Relaxed crystal structures

Mg3Ag2 (I4/mmm), relaxed in r2SCAN:
{"group": "I4/mmm", "cell": {"a": 3.353, "c": 16.665}, "sites": [["Mg", "2a", 0, 0, 0], ["Mg", "4e", 0, 0, 0.1901], ["Ag", "4e", 0, 0, 0.4021]]}

Mg2Ag5 (C2/c), relaxed in r2SCAN:
{"group": "C2/c", "cell": {"a": 13.077, "b": 4.962, "c": 7.602, "beta": 94.17}, "sites": [["Mg", "8f", 0.0773, 0.1862, 0.1045], ["Ag", "4e", 0, 0.6811, 0.25], ["Ag", "8f", 0.1413, 0.3206, 0.4625], ["Ag", "8f", 0.2128, 0.1768, 0.8194]]}

Mg3Ag4 (I4/mmm), relaxed in r2SCAN:
{"group": "I4/mmm", "cell": {"a": 3.314, "c": 22.714}, "sites": [["Mg", "2a", 0, 0, 0], ["Mg", "4e", 0, 0, 0.1445], ["Ag", "4e", 0, 0, 0.2858], ["Ag", "4e", 0, 0, 0.4277]]}

Mg4Ag3 (I4/mmm), relaxed in r2SCAN:
{"group": "I4/mmm", "cell": {"a": 3.338, "c": 23.27}, "sites": [["Mg", "4e", 0, 0, 0.2934], ["Mg", "4e", 0, 0, 0.4306], ["Ag", "2a", 0, 0, 0], ["Ag", "4e", 0, 0, 0.14]]}
